Relaxed surfaces of ZnCd3Sn4As8 (P-4)

Miller indices refer to the conventional cell with roughly a = 6.1 Å, c = 12.0 Å. A slab's termination, or an adsorbate's site, needn't be the most stable one. Unless it was free, the lattice is the bulk crystal's, which may come from another functional.

A (100) slab (16 As, 6 Cd, 8 Sn and 2 Zn atoms), relaxed in r2SCAN+rVV10 with the first 12 atoms held:
32
Lattice="6.0391 0 0 0 11.936 0 0 0 26.494" pbc="T T F"
Sn 3.02 0 11.712
Sn 0 2.942 11.712
Cd 3.02 5.968 11.712
Cd 0 9.019 11.712
As 1.502 4.451 13.219
As 4.527 7.485 13.229
As 4.6 1.406 13.265
As 1.467 10.53 13.292
Zn 0 0 14.732
Cd 3.02 2.917 14.732
Sn 0 5.968 14.732
Sn 3.02 8.993 14.732
As 5.329 7.978 7.161
As 0.979 9.815 7.25
Sn 0.439 5.897 8.642
Sn 3.116 8.846 8.623
Cd 2.422 3.759 9.036
Zn 0.361 11.373 9.028
As 1.468 1.42 10.065
As 4.663 4.586 10.144
As 4.463 10.501 10.153
As 1.621 7.523 10.3
As 1.332 1.418 16.07
As 4.458 10.674 16.18
As 4.615 4.453 16.26
As 1.535 7.453 16.347
Cd 0.558 9.727 17.354
Cd 2.58 5.351 17.604
Sn 2.582 11.784 17.74
Sn 5.909 2.744 17.778
As 3.716 1.823 19.252
As 1.92 3.539 19.371

A (100) slab (16 As, 6 Cd, 8 Sn and 2 Zn atoms), relaxed in r2SCAN+rVV10 with the first 16 atoms held:
32
Lattice="6.0391 0 0 0 11.936 0 0 0 24.9508" pbc="T T F"
Zn 0 0 10.21
Cd 3.02 2.917 10.21
Sn 0 5.968 10.21
Sn 3.02 8.993 10.21
As 4.572 10.53 11.649
As 1.439 1.406 11.676
As 4.537 4.451 11.722
As 1.512 7.485 11.712
Sn 3.02 0 13.229
Sn 0 2.942 13.229
Cd 3.02 5.968 13.229
Cd 0 9.019 13.229
As 1.502 4.451 14.737
As 4.527 7.485 14.746
As 4.6 1.406 14.782
As 1.467 10.53 14.809
Sn 0.35 2.348 6.905
Sn 2.993 0.125 7.09
Cd 5.22 10.302 7.469
Cd 3.015 5.955 8.093
As 1.282 4.254 8.626
As 4.749 7.704 8.604
As 4.69 1.459 8.745
As 1.51 10.596 8.777
Cd 3.213 3.135 16.189
Sn 5.929 5.887 16.31
Sn 2.935 8.814 16.327
As 1.564 0.238 16.653
Zn 5.206 11.762 16.756
As 2.014 6.758 17.827
As 3.858 5.072 17.889
As 3.29 10.9 17.94

A (110) slab (24 As, 9 Cd, 12 Sn and 3 Zn atoms), relaxed in r2SCAN+rVV10 with the first 16 atoms held:
48
Lattice="8.5406 0 0 0 11.936 0 0 0 25.1555" pbc="T T F"
As 4.251 1.406 11.46
Sn 2.135 2.942 11.541
Cd 6.405 2.917 11.541
As 4.277 7.485 11.537
As 8.534 7.485 11.544
Cd 2.135 9.019 11.541
Sn 6.405 8.993 11.541
As 0.019 1.406 11.621
Zn 0 0 13.676
Sn 4.27 0 13.676
As 2.132 4.451 13.669
As 6.409 4.451 13.683
Sn 0 5.968 13.676
Cd 4.27 5.968 13.676
As 2.055 10.53 13.695
As 6.486 10.53 13.656
As 0.062 7.367 6.811
As 4.34 1.123 7.069
As 4.226 7.251 7.12
As 8.499 1.296 7.152
Sn 2.07 8.578 7.719
Cd 6.469 8.571 7.692
Cd 2.249 2.492 7.764
Sn 6.304 2.525 7.784
Cd 0.06 6.174 9.207
Zn 4.32 0.102 9.331
As 2.119 4.496 9.433
As 6.499 4.529 9.393
Sn 4.294 5.953 9.393
As 6.314 10.526 9.431
As 2.275 10.558 9.369
Sn 0.01 11.912 9.406
As 0.072 1.474 15.678
As 4.264 1.45 15.841
Sn 6.433 2.923 15.825
As 4.357 7.543 15.831
As 8.539 7.488 15.815
Sn 2.156 8.975 15.829
Cd 2.174 3.101 15.988
Cd 6.476 9.172 15.964
Zn 4.372 11.52 17.413
Cd 0.103 5.515 17.529
Sn 4.187 5.546 17.473
Sn 8.451 11.538 17.463
As 2.208 10.376 18.046
As 6.369 4.253 18.079
As 6.35 10.412 18.338
As 2.217 4.282 18.397

A (001) slab (16 As, 6 Cd, 8 Sn and 2 Zn atoms), relaxed in r2SCAN+rVV10 with the first 12 atoms held:
32
Lattice="6.0391 0 0 0 12.0782 0 0 0 26.316" pbc="T T F"
Zn 0 0 11.641
Sn 3.02 3.02 11.641
Zn 0 6.039 11.641
Sn 3.02 9.059 11.641
As 4.6 1.467 13.047
As 1.439 4.572 13.047
As 4.6 7.506 13.047
As 1.439 10.612 13.047
Cd 3.02 0 14.558
Sn 0 3.02 14.583
Cd 3.02 6.039 14.558
Sn 0 9.059 14.583
As 5.108 0.828 7.051
As 0.931 11.251 7.051
Sn 3.02 6.039 8.53
Sn 3.02 0 8.567
Cd 5.63 2.575 8.904
Cd 0.409 9.504 8.904
As 1.552 1.438 10.24
As 4.553 4.619 10.171
As 1.486 7.46 10.171
As 4.487 10.64 10.24
As 1.478 1.5 16.148
As 4.612 4.51 16.1
As 1.428 7.568 16.1
As 4.561 10.578 16.148
Cd 2.589 3.492 17.433
Cd 3.45 8.586 17.433
Sn 0 6.039 17.72
Sn 0 0 17.755
As 2.071 5.237 19.268
As 3.968 6.841 19.268

A (102) slab (24 As, 9 Cd, 12 Sn and 3 Zn atoms), relaxed in r2SCAN+rVV10 with the first 16 atoms held:
48
Lattice="6.0391 0 0 0 16.9809 0 0 0 25.1339" pbc="T T F"
As 4.6 10.421 11.435
Sn 0 12.606 11.436
As 4.537 14.738 11.45
As 4.527 2.034 11.489
Cd 0 4.192 11.513
As 4.572 6.378 11.477
Zn 0 8.39 11.466
Sn 0 16.88 11.466
As 1.439 8.335 13.497
Cd 3.02 10.44 13.541
Sn 3.02 2.026 13.618
Sn 3.02 6.242 13.588
As 1.502 12.594 13.569
Cd 3.02 14.733 13.588
As 1.512 16.878 13.601
As 1.467 4.13 13.699
As 4.497 14.662 6.842
As 4.512 2.018 6.92
As 4.262 10.691 6.978
As 4.332 6.234 7.075
Cd 5.591 8.55 7.636
Zn 5.567 12.612 7.718
Sn 5.639 16.751 7.653
Sn 5.695 4.156 7.787
Cd 3.102 1.984 9.234
Cd 3.148 14.678 9.16
Sn 3.07 10.539 9.258
As 1.464 12.635 9.259
As 1.621 4.159 9.418
Sn 3.018 6.392 9.353
As 1.45 8.457 9.449
As 1.55 16.842 9.35
As 4.621 2.137 15.708
As 4.579 6.137 15.713
As 4.523 10.395 15.714
Sn 0.006 12.491 15.72
As 4.653 14.732 15.675
Zn 0.078 4.189 15.776
Sn 0.068 8.291 15.779
Cd 0.067 16.935 15.855
Sn 2.587 2.078 17.321
Sn 2.696 14.706 17.3
Cd 2.517 6.152 17.383
Cd 2.58 10.342 17.457
As 1.126 3.989 18.026
As 1.321 12.647 17.994
As 1.173 8.267 18.104
As 1.527 16.838 18.15

A (101) slab (16 As, 6 Cd, 8 Sn and 2 Zn atoms), relaxed in r2SCAN+rVV10 with the first 13 atoms held:
32
Lattice="6.0391 0 0 0 13.3768 0 0 0 25.0969" pbc="T T F"
As 1.512 3.274 10.532
As 4.6 9.841 10.527
Cd 3.02 1.236 11.201
Zn 0 7.924 11.201
As 4.572 6.02 11.851
As 1.502 12.578 11.861
Cd 3.02 10.527 12.518
Cd 0 3.958 12.579
As 1.439 8.516 13.145
As 4.527 1.904 13.24
Sn 3.02 6.561 13.896
Sn 0 13.249 13.896
As 4.537 11.213 14.56
As 4.18 4.417 7.761
Cd 5.923 6.187 8.163
Sn 3.316 9.403 8.209
As 2.017 11.819 8.165
As 3.916 0.046 8.872
Sn 5.552 2.387 8.916
As 1.607 7.562 9.385
Sn 5.967 11.943 9.819
Sn 2.94 5.347 9.895
As 1.694 4.486 14.669
Sn 0.062 9.156 15.286
Sn 3.187 2.412 15.381
As 4.73 6.901 15.927
As 1.1 0.874 16.162
Zn 5.859 4.608 16.151
Cd 2.57 11.699 16.294
As 5.29 2.444 17.133
Cd 2.937 8.24 17.133
As 1.116 9.918 17.572

A (103) slab (32 As, 12 Cd, 16 Sn and 4 Zn atoms), relaxed in r2SCAN+rVV10 with the first 23 atoms held:
64
Lattice="6.0391 0 0 0 21.6957 0 0 0 27.5395" pbc="T T F"
Cd 3.02 3.128 11.592
Cd 0 14.05 11.704
As 1.502 5.235 12.041
As 4.572 16.201 12.096
Cd 3.02 7.328 12.478
Zn 0 18.176 12.478
As 4.6 20.174 12.846
As 1.512 9.43 12.91
Sn 0 0.621 13.274
Sn 3.02 11.514 13.344
As 4.537 2.71 13.705
As 1.467 13.562 13.835
Sn 0 4.807 14.14
Sn 3.02 15.655 14.14
As 1.439 17.725 14.459
As 4.527 6.896 14.58
Cd 3.02 19.781 14.914
Cd 0 9.007 15.026
As 1.502 0.192 15.363
As 4.572 11.158 15.418
Cd 3.02 2.285 15.801
Zn 0 13.133 15.801
As 4.6 15.131 16.168
As 2.259 1.045 7.521
As 1.522 5.72 7.731
As 4.213 16.895 7.767
Sn 2.827 3.492 8.208
Sn 5.25 14.479 8.271
As 1.152 10.187 8.381
As 4.203 21.476 8.574
Cd 2.598 8.014 8.668
Cd 5.54 18.905 8.673
Zn 0.149 1.21 9.133
Cd 2.667 12.015 9.4
As 1.516 14.454 9.506
As 4.916 3.33 9.664
Sn 0.046 5.646 9.912
Sn 2.93 16.602 10.02
As 4.575 7.724 10.363
As 1.404 18.709 10.506
Sn 0.081 9.837 10.719
Sn 3.043 20.764 10.833
As 1.438 1.066 11.202
As 4.539 11.909 11.232
As 1.539 4.426 16.251
Sn 0.089 17.155 16.633
Sn 3.096 6.515 16.77
As 4.515 19.221 17.022
As 1.503 8.579 17.152
Sn 5.942 21.417 17.449
Sn 3.046 10.653 17.488
As 1.733 12.893 17.609
As 4.537 1.886 18
Cd 5.689 4.357 18.075
Cd 3.203 15.039 18.402
Zn 5.625 8.386 18.651
Cd 2.622 19.207 18.812
As 4.328 6.339 19.047
As 1.136 16.588 18.993
Sn 2.229 1.871 19.218
Sn 5.843 12.71 19.263
As 4.549 10.433 19.641
As 1.199 21.14 19.702
As 5.414 15.164 20.081

A (132) slab (48 As, 18 Cd, 24 Sn and 6 Zn atoms), relaxed in r2SCAN+rVV10 with the first 32 atoms held:
96
Lattice="14.6768 0 0 -4.7371 16.3068 0 0 0 24" pbc="T T F"
As 2.537 2.832 10.834
As -1.12 15.242 10.828
As 9.834 2.952 10.893
As 1.354 7.012 10.871
As 0.123 11.108 10.879
As 7.601 11.117 10.87
As 6.316 15.152 10.871
As 8.609 7.031 10.981
Sn 4.97 3.68 11.333
Sn 12.308 3.68 11.333
Sn 3.819 7.736 11.32
Sn 11.09 7.778 11.346
Cd 2.601 11.834 11.333
Zn 9.94 11.834 11.333
Cd 8.81 15.877 11.313
Cd 1.363 15.943 11.353
As 11.072 10.047 12.647
As 13.546 1.817 12.689
As 5.116 5.922 12.689
As 12.315 5.913 12.697
As 3.831 9.957 12.69
As 9.992 13.944 12.653
As 2.612 14.064 12.712
As 6.125 1.836 12.8
Sn 1.334 2.541 13.139
Cd 6.325 10.682 13.132
Sn 8.605 2.583 13.165
Cd 0.116 6.639 13.152
Zn 7.455 6.639 13.152
Cd -1.122 10.749 13.172
Sn -2.252 14.792 13.152
Sn 5.086 14.792 13.152
As 10.619 1.982 6.932
As 9.951 4.293 6.998
As 2.296 6.044 7.037
As 1.471 8.401 7.074
As 8.263 10.096 7.137
As 7.634 12.484 7.218
As -0.12 14.231 7.18
Sn 2.698 14.339 7.238
As 3.809 0.257 7.34
Sn 12.905 1.762 8.099
Cd 11.897 5.566 8.123
Cd 3.39 9.873 8.089
Cd 10.669 9.92 8.149
Zn 4.391 5.854 8.164
Sn 5.795 1.575 8.328
Sn 9.634 13.85 8.256
As 0.084 0.029 8.906
As 6.048 4.137 8.946
As 3.652 12.326 8.94
As 5.097 8.071 9.035
As 12.3 8.051 9.001
As 2.845 16.256 9.111
As -0.943 3.984 9.152
Cd 8.744 4.84 9.343
Cd 1.64 4.874 9.301
As -3.377 12.208 9.273
Cd 10.048 0.828 9.368
Sn 0.214 8.844 9.376
Sn -0.895 13.084 9.441
Zn 2.6 0.701 9.505
Sn 7.518 8.954 9.485
Sn 6.169 12.827 9.524
As 6.452 12.975 14.449
As 2.822 0.789 14.454
As 10.057 0.779 14.478
As 1.462 4.758 14.515
As 8.571 4.847 14.456
As 7.372 8.671 14.519
As 0.257 8.949 14.485
As -0.968 12.991 14.525
Sn 9.819 9.521 14.903
Zn 5.248 1.582 15.132
Cd 11.051 5.458 15.059
Cd 3.943 5.605 15.125
Sn 2.801 9.495 15.081
Sn 8.893 13.745 15.066
Sn 1.494 13.797 15.132
Cd 12.647 1.414 15.196
Zn -2.782 12.337 15.835
Cd 0.942 0.172 16.019
Cd 8.093 0.272 15.98
Sn -0.555 4.862 16.122
Sn -1.219 7.69 16.147
Cd 4.646 12.447 16.108
Sn 6.731 5.132 16.348
As 10.946 7.765 16.516
As 9.767 11.669 16.489
As 4.855 3.47 16.616
As 2.305 11.694 16.587
As 1.054 15.905 16.618
As 12.107 3.54 16.686
As 3.784 7.736 16.674
As 8.651 15.682 16.777
Sn 6.486 8.075 17.031

A (210) slab (32 As, 12 Cd, 16 Sn and 4 Zn atoms), relaxed in r2SCAN+rVV10 with the first 24 atoms held:
64
Lattice="11.936 0 0 0 13.5039 0 0 0 25.2971" pbc="T T F"
As 1.406 2.069 11.215
As 7.485 2.02 11.279
As 4.451 8.783 11.28
As 10.53 8.848 11.329
Sn 2.942 4.051 11.96
Cd 9.019 4.051 11.96
Zn 0 10.803 11.96
Sn 5.968 10.803 11.96
As 7.485 6.082 12.641
As 4.451 12.823 12.641
As 10.53 12.758 12.592
As 1.406 6.033 12.706
Sn 0 1.35 13.311
Cd 5.968 1.35 13.311
Cd 2.917 8.102 13.311
Sn 8.993 8.102 13.311
As 1.406 10.172 13.916
As 4.451 3.381 13.98
As 10.53 3.446 14.03
As 7.485 10.123 13.98
Zn 0 5.402 14.661
Sn 5.968 5.402 14.661
Sn 2.942 12.153 14.661
Cd 9.019 12.153 14.661
As 11.549 8.86 7.323
As 8.16 2.774 7.538
As 7.315 7.298 8.098
As 4.223 0.799 8.174
Sn 11.389 11.274 8.304
As 9.958 1.218 8.355
Sn 8.635 5.179 8.445
Cd 2.939 5.811 8.533
As 1.479 7.938 8.606
Cd 5.678 12.298 8.688
Cd 9.235 8.842 9.003
Sn 3.329 9.928 9.125
Sn 5.998 2.395 9.18
Zn 11.448 2.548 9.742
As 10.699 4.838 9.9
As 7.673 11.245 9.929
As 4.669 4.635 9.987
As 1.406 11.455 10.061
Cd 2.982 0.07 10.425
Sn 8.976 0.021 10.545
Cd 6.154 6.929 10.479
Sn 0.136 6.91 10.665
As 1.643 0.884 15.348
As 10.623 7.478 15.312
As 7.564 0.741 15.353
As 4.619 7.465 15.379
Cd 5.541 9.909 15.719
Sn 11.921 9.758 16.046
Sn 9.348 2.456 16.282
Cd 3.173 3.462 16.305
Zn 11.876 13.072 16.336
As 7.291 4.281 16.662
Cd 8.85 6.331 16.77
Sn 2.528 7.041 16.764
Sn 5.455 0.851 16.859
As 1.099 4.962 16.884
As 10.27 11.522 16.971
As 3.716 11.189 17.053
As 2.049 9.415 17.746
As 5.454 3.261 17.93
